Relaxed surfaces of Y2Ru2Al (C2/c)

Miller indices refer to the conventional cell with roughly a = 9.9 Å, b = 5.5 Å, c = 7.7 Å, beta = 105.6°. A slab's termination, or an adsorbate's site, needn't be the most stable one. Unless it was free, the lattice is the bulk crystal's, which may come from another functional.

A (11-1) slab with N added as an adsorbate (4 Al, 1 N, 8 Ru and 8 Y atoms), relaxed in RPBE with the first 10 atoms held:
21
Lattice="5.7494 0 0 1.3269 8.4452 0 0 0 22.7483" pbc="T T F"
Y 2.108 3.473 6.589
Al 2.206 6.679 6.551
Ru 0.833 0.671 7.133
Y 5.074 7.99 7.25
Ru 3.879 5.322 7.858
Ru 6.405 5.318 8.064
Y 5.023 2.644 8.601
Ru 2.289 1.572 8.899
Y 2.26 7.388 9.518
Al 2.364 4.104 9.574
Y 5.18 5.621 10.722
Al 3.688 0.504 10.781
Ru 3.912 3.051 11.379
Y 0.925 1.861 11.548
Ru 6.7 7.639 12.2
Ru 3.457 7.713 12.412
Y 2.306 4.995 12.956
Ru 5.338 3.766 13.341
N 1.314 2.957 13.622
Al 5.13 6.308 13.671
Y 3.185 1.638 13.811

A (11-1) slab with N added as an adsorbate (4 Al, 1 N, 8 Ru and 8 Y atoms), relaxed in RPBE with the first 10 atoms held:
21
Lattice="5.7494 0 0 1.3269 8.4452 0 0 0 22.7483" pbc="T T F"
Y 2.108 3.473 6.589
Al 2.206 6.679 6.551
Ru 0.833 0.671 7.133
Y 5.074 7.99 7.25
Ru 3.879 5.322 7.858
Ru 6.405 5.318 8.064
Y 5.023 2.644 8.601
Ru 2.289 1.572 8.899
Y 2.26 7.388 9.518
Al 2.364 4.104 9.574
Al 3.756 0.434 10.672
Y 5.154 5.575 10.716
Ru 3.831 2.985 11.383
Y 1.07 1.871 11.635
Ru 6.86 7.707 12.115
Ru 3.626 7.616 12.441
Y 2.441 5.014 13.14
Ru 5.189 3.694 13.285
Y 4.033 0.994 13.688
Al 5.405 6.349 13.688
N 6.284 4.8 14.328

A (11-1) slab (4 Al, 8 Ru and 8 Y atoms), relaxed in RPBE with the first 10 atoms held:
20
Lattice="5.7494 0 0 1.3269 8.4452 0 0 0 22.7483" pbc="T T F"
Y 2.108 3.473 6.589
Al 2.206 6.679 6.551
Ru 0.833 0.671 7.133
Y 5.074 7.99 7.25
Ru 3.879 5.322 7.858
Ru 6.405 5.318 8.064
Y 5.023 2.644 8.601
Ru 2.289 1.572 8.899
Y 2.26 7.388 9.518
Al 2.364 4.104 9.574
Al 3.739 0.418 10.675
Y 5.176 5.575 10.732
Ru 3.815 2.951 11.346
Y 1.08 1.877 11.655
Ru 6.777 7.645 12.182
Ru 3.553 7.649 12.399
Y 2.359 4.978 13.007
Ru 5.256 3.848 13.124
Y 3.999 1.051 13.662
Al 5.224 6.288 13.7
